Relaxed crystal structures

Pt5AgSi (P4/mmm), relaxed in PBEsol:
{"group": "P4/mmm", "cell": {"a": 3.909, "c": 7.038}, "sites": [["Pt", "1a", 0, 0, 0], ["Pt", "4i", 0, 0.5, 0.2944], ["Ag", "1c", 0.5, 0.5, 0], ["Si", "1b", 0, 0, 0.5]]}

Pt5CdSi (P4/mmm), relaxed in r2SCAN:
{"group": "P4/mmm", "cell": {"a": 3.94, "c": 7.154}, "sites": [["Pt", "1a", 0, 0, 0], ["Pt", "4i", 0, 0.5, 0.2977], ["Cd", "1c", 0.5, 0.5, 0], ["Si", "1b", 0, 0, 0.5]]}

Pt5TlSi (P4/mmm), relaxed in r2SCAN:
{"group": "P4/mmm", "cell": {"a": 3.969, "c": 7.221}, "sites": [["Pt", "1a", 0, 0, 0], ["Pt", "4i", 0, 0.5, 0.3019], ["Tl", "1c", 0.5, 0.5, 0], ["Si", "1b", 0, 0, 0.5]]}
